Relaxed surfaces of Li2Fe2W3O12 (Pbcn)

Miller indices refer to the conventional cell with roughly a = 13.2 Å, b = 9.8 Å, c = 9.5 Å. A slab's termination, or an adsorbate's site, needn't be the most stable one. Unless it was free, the lattice is the bulk crystal's, which may come from another functional.

A (100) slab with O added as an adsorbate (Fe8Li8O49W12, net moment 9.3 μB), relaxed in r2SCAN with the first 54 atoms held:
77
Lattice="9.3492 0 0 0 9.5089 0 0 0 26.7712" pbc="T T F"
O 5.044 2.949 6.352
O 0.37 6.56 6.352
Li 6.91 2.81 6.535
Li 2.235 6.699 6.535
O 2.087 3.038 6.638
O 6.762 6.471 6.638
O 8.372 4.029 6.784
O 3.697 5.48 6.784
W 3.67 3.718 7.143
W 8.345 5.791 7.143
Fe 0.374 2.402 7.438
Fe 5.049 7.107 7.438
O 7.909 1.478 7.553
O 3.234 8.031 7.553
O 1.196 0.588 7.924
O 5.87 8.921 7.924
W 7.052 0.411 8.763
W 2.377 9.098 8.763
O 3.868 3.46 8.886
O 8.543 6.049 8.886
O 0.565 3.398 9.175
O 5.239 6.111 9.175
O 3.488 0.643 9.622
O 8.163 8.866 9.622
O 6.259 1.47 9.971
O 1.584 8.038 9.971
Fe 4.348 2.319 10.455
Fe 9.023 7.19 10.455
W 0.941 3.846 10.839
W 5.616 5.662 10.839
O 5.733 3.889 11.041
O 1.058 5.62 11.041
Li 7.189 2.65 11.314
O 2.479 3.108 11.311
O 7.154 6.401 11.311
Li 2.514 6.859 11.314
O 8.993 3.208 11.899
O 4.318 6.301 11.899
O 4.318 1.546 12.372
O 8.993 7.963 12.372
O 7.154 1.647 12.961
Li 2.514 2.105 12.958
Li 7.189 7.404 12.958
O 2.479 7.862 12.961
O 1.058 0.866 13.23
O 5.733 8.643 13.23
W 5.616 0.908 13.432
W 0.941 8.601 13.432
Fe 9.023 2.436 13.817
Fe 4.348 7.073 13.817
O 1.584 3.284 14.3
O 6.259 6.225 14.3
O 8.163 4.112 14.649
O 3.488 5.397 14.649
O 5.627 3.602 14.77
O 5.188 1.105 15.135
O 0.559 8.1 15.076
O 8.589 1.19 15.272
O 3.738 8.141 15.329
W 6.848 4.963 15.444
W 2.41 4.314 15.506
Fe 5.281 2.739 16.411
O 1.199 5.25 16.365
O 7.868 6.181 16.523
O 3.332 3.222 16.648
Fe 0.214 7.027 16.734
W 8.307 0.959 17.017
O 6.061 4.373 17.042
W 3.496 8.336 17.097
O 6.72 1.701 17.385
O 8.285 8.711 17.404
O 3.428 0.539 17.509
Li 6.769 7.384 17.597
O 1.916 7.595 17.566
Li 2.214 1.911 17.735
O 0.306 1.739 17.836
O 4.893 7.608 17.88

A (100) slab with O added as an adsorbate (Fe8Li8O49W12, net moment 0.6 μB), relaxed in r2SCAN with the first 54 atoms held:
77
Lattice="9.3492 0 0 0 9.5089 0 0 0 26.7712" pbc="T T F"
O 5.044 2.949 6.352
O 0.37 6.56 6.352
Li 6.91 2.81 6.535
Li 2.235 6.699 6.535
O 2.087 3.038 6.638
O 6.762 6.471 6.638
O 8.372 4.029 6.784
O 3.697 5.48 6.784
W 3.67 3.718 7.143
W 8.345 5.791 7.143
Fe 0.374 2.402 7.438
Fe 5.049 7.107 7.438
O 7.909 1.478 7.553
O 3.234 8.031 7.553
O 1.196 0.588 7.924
O 5.87 8.921 7.924
W 7.052 0.411 8.763
W 2.377 9.098 8.763
O 3.868 3.46 8.886
O 8.543 6.049 8.886
O 0.565 3.398 9.175
O 5.239 6.111 9.175
O 3.488 0.643 9.622
O 8.163 8.866 9.622
O 6.259 1.47 9.971
O 1.584 8.038 9.971
Fe 4.348 2.319 10.455
Fe 9.023 7.19 10.455
W 0.941 3.846 10.839
W 5.616 5.662 10.839
O 5.733 3.889 11.041
O 1.058 5.62 11.041
Li 7.189 2.65 11.314
O 2.479 3.108 11.311
O 7.154 6.401 11.311
Li 2.514 6.859 11.314
O 8.993 3.208 11.899
O 4.318 6.301 11.899
O 4.318 1.546 12.372
O 8.993 7.963 12.372
O 7.154 1.647 12.961
Li 2.514 2.105 12.958
Li 7.189 7.404 12.958
O 2.479 7.862 12.961
O 1.058 0.866 13.23
O 5.733 8.643 13.23
W 5.616 0.908 13.432
W 0.941 8.601 13.432
Fe 9.023 2.436 13.817
Fe 4.348 7.073 13.817
O 1.584 3.284 14.3
O 6.259 6.225 14.3
O 8.163 4.112 14.649
O 3.488 5.397 14.649
O 5.237 1.4 15.08
O 0.619 8.138 15.081
O 8.512 1.276 15.283
O 4.032 8.194 15.376
W 2.378 4.346 15.526
W 7.038 5.161 15.513
O 5.86 4.159 16.389
O 1.237 5.347 16.403
O 7.911 6.24 16.604
O 3.259 3.258 16.685
Fe 5.101 2.347 16.838
W 8.378 1.05 17.051
W 3.869 8.473 17.139
Fe 0.41 7.05 17.351
O 8.437 8.826 17.384
O 3.86 0.75 17.486
O 6.794 1.729 17.591
O 2.306 7.787 17.629
O 0.434 1.824 17.774
Li 2.305 1.889 17.756
O 5.233 7.712 17.931
Li 7.299 7.303 18.268
O 9.097 6.726 18.892

A (100) slab with H2O added as an adsorbate (Fe8H2Li8O49W12), relaxed in r2SCAN with the first 54 atoms held:
79
Lattice="9.3492 0 0 0 9.5089 0 0 0 26.7712" pbc="T T F"
O 5.044 2.949 6.352
O 0.37 6.56 6.352
Li 6.91 2.81 6.535
Li 2.235 6.699 6.535
O 2.087 3.038 6.638
O 6.762 6.471 6.638
O 8.372 4.029 6.784
O 3.697 5.48 6.784
W 3.67 3.718 7.143
W 8.345 5.791 7.143
Fe 0.374 2.402 7.438
Fe 5.049 7.107 7.438
O 7.909 1.478 7.553
O 3.234 8.031 7.553
O 1.196 0.588 7.924
O 5.87 8.921 7.924
W 7.052 0.411 8.763
W 2.377 9.098 8.763
O 3.868 3.46 8.886
O 8.543 6.049 8.886
O 0.565 3.398 9.175
O 5.239 6.111 9.175
O 3.488 0.643 9.622
O 8.163 8.866 9.622
O 6.259 1.47 9.971
O 1.584 8.038 9.971
Fe 4.348 2.319 10.455
Fe 9.023 7.19 10.455
W 0.941 3.846 10.839
W 5.616 5.662 10.839
O 5.733 3.889 11.041
O 1.058 5.62 11.041
Li 7.189 2.65 11.314
O 2.479 3.108 11.311
O 7.154 6.401 11.311
Li 2.514 6.859 11.314
O 8.993 3.208 11.899
O 4.318 6.301 11.899
O 4.318 1.546 12.372
O 8.993 7.963 12.372
O 7.154 1.647 12.961
Li 2.514 2.105 12.958
Li 7.189 7.404 12.958
O 2.479 7.862 12.961
O 1.058 0.866 13.23
O 5.733 8.643 13.23
W 5.616 0.908 13.432
W 0.941 8.601 13.432
Fe 9.023 2.436 13.817
Fe 4.348 7.073 13.817
O 1.584 3.284 14.3
O 6.259 6.225 14.3
O 8.163 4.112 14.649
O 3.488 5.397 14.649
O 5.247 1.358 15.098
O 0.594 8.139 15.101
O 8.559 1.297 15.393
O 3.921 8.204 15.402
W 2.378 4.343 15.508
W 7.049 5.169 15.505
O 5.866 4.181 16.362
O 1.205 5.337 16.365
O 3.238 3.277 16.715
O 7.893 6.251 16.691
Fe 5.067 2.368 16.829
Fe 0.377 7.184 16.898
W 8.367 1.068 17.139
W 3.749 8.486 17.143
O 3.753 0.743 17.494
O 8.403 8.822 17.518
O 6.786 1.751 17.639
Li 2.258 1.918 17.687
O 2.178 7.809 17.673
Li 6.987 7.546 17.819
O 0.392 1.863 17.919
O 5.12 7.731 17.952
H 0.373 5.337 18.756
O 0.254 6.271 18.965
H 1.121 6.581 19.255
